Relaxed surfaces of ZrCe2O6 (Ccce)

Miller indices refer to the conventional cell with roughly a = 15.9 Å, b = 5.4 Å, c = 5.4 Å. A slab's termination, or an adsorbate's site, needn't be the most stable one. Unless it was free, the lattice is the bulk crystal's, which may come from another functional.

A (311) slab (16 Ce, 48 O and 8 Zr atoms), relaxed in r2SCAN:
72
Lattice="7.6048 0 0 -1.9073 9.8171 0 0 0 26.9473" pbc="T T F"
O 0.684 6.367 7.929
O 5.722 3.164 8.037
O 1.997 3.261 7.996
O 5.636 9.614 8.073
O 3.727 6.679 8.231
O 1.88 9.521 8.215
Ce 0.161 4.395 8.728
Ce 1.913 0.936 8.807
Ce 5.745 1.036 8.818
Ce 3.916 4.344 8.784
Zr 1.954 7.528 8.914
Zr 5.504 7.665 9.084
O 5.908 5.628 9.196
O 0.098 2.098 9.562
O 3.796 2.098 9.561
O -0.194 8.491 9.631
O 3.898 8.701 9.783
O 2.032 5.247 9.904
O 4.29 4.325 11.039
O 1.862 7.574 11.027
O 1.947 0.984 11.108
O 5.73 1.131 11.125
O -0.184 4.362 11.139
O 5.611 7.32 11.238
Ce 0.061 2.176 11.89
Ce 3.857 2.178 11.872
Zr 1.835 5.436 11.93
Ce 0 8.612 11.89
Zr 5.798 5.322 11.967
Ce 3.748 8.621 11.997
O 2.012 3.428 12.453
O 5.688 9.74 12.642
O 0.151 6.394 12.69
O 3.485 6.388 12.744
O 1.921 9.752 12.713
O 5.766 3.156 12.918
O 5.649 5.432 14.029
O 0.326 2.2 14.203
O -0.018 8.654 14.234
O 3.66 2.194 14.258
O 3.82 8.666 14.305
O 1.798 5.16 14.494
Zr 1.976 3.152 15.017
Zr 5.617 3.267 14.98
Ce -1.845 9.784 14.95
Ce -0.047 6.41 15.075
Ce 3.749 6.413 15.057
Ce 1.904 9.793 15.057
O 5.804 1.269 15.71
O 3.994 4.226 15.809
O 5.686 7.458 15.822
O 1.863 7.604 15.84
O 1.949 1.014 15.92
O -0.479 4.263 15.909
O 1.779 3.341 17.043
O 5.61 9.704 17.164
O 4.005 0.098 17.317
O 0.014 6.491 17.386
O 3.712 6.491 17.385
O 5.508 2.961 17.751
Zr 5.912 0.923 17.864
Zr 1.856 1.06 18.033
Ce 5.67 7.552 18.129
Ce 1.898 7.653 18.14
Ce -0.106 4.245 18.163
Ce 3.649 4.194 18.22
O 0.083 1.91 18.717
O 0.024 8.884 18.732
O 5.693 5.424 18.91
O 3.872 8.792 18.875
O 3.126 2.221 19.019
O 1.813 5.327 18.952

A (111) slab (12 Ce, 36 O and 6 Zr atoms), relaxed in r2SCAN:
54
Lattice="7.6048 0 0 1.8992 8.2133 0 0 0 26.6539" pbc="T T F"
O 7.494 0.38 8.173
O 3.789 0.401 8.307
Ce 5.697 1.853 8.503
O 3.799 3 8.53
Ce 1.893 1.721 8.552
O 7.675 3.039 8.59
O 4.386 5.85 9.183
O 7.503 6.169 9.376
Zr 5.734 7.159 9.774
Zr 9.29 7.369 9.853
O 1.698 0.137 10.08
O 5.773 0.381 10.142
O 5.733 2.965 10.421
O 1.948 2.794 10.498
Ce 3.88 4.276 10.567
Ce 7.69 4.263 10.632
O 2.037 5.496 10.604
O 5.794 5.514 11.397
O 5.648 8.083 11.686
O 9.403 7.904 11.978
Ce 1.895 1.177 12.176
Ce 5.651 1.2 12.256
O 7.582 2.482 12.334
O 3.839 2.511 12.415
O 3.635 5.239 12.935
O 8.036 5.178 12.857
Zr 5.619 6.502 13.202
Zr 1.998 6.404 13.452
O 3.982 7.667 13.719
O 7.186 7.728 13.797
O 1.879 2.182 14.239
O 5.741 2.21 14.32
Ce 7.672 3.492 14.398
Ce 3.823 3.516 14.478
O 5.818 5.002 14.676
O 1.969 4.823 14.968
O 1.823 7.392 15.257
Ce 5.633 0.43 16.022
O 5.58 7.41 16.05
Ce 1.838 0.416 16.087
O 7.59 1.727 16.233
O 3.77 1.898 16.156
O 7.55 4.312 16.512
O 4.019 4.556 16.574
Zr 5.932 5.537 16.801
Zr 1.883 5.747 16.88
O 7.719 6.737 17.278
O 3.231 7.055 17.471
O 1.919 1.693 18.124
O 5.647 1.653 18.064
Ce 3.825 2.972 18.102
Ce 7.626 2.84 18.151
O 1.928 4.292 18.347
O 5.828 4.312 18.481
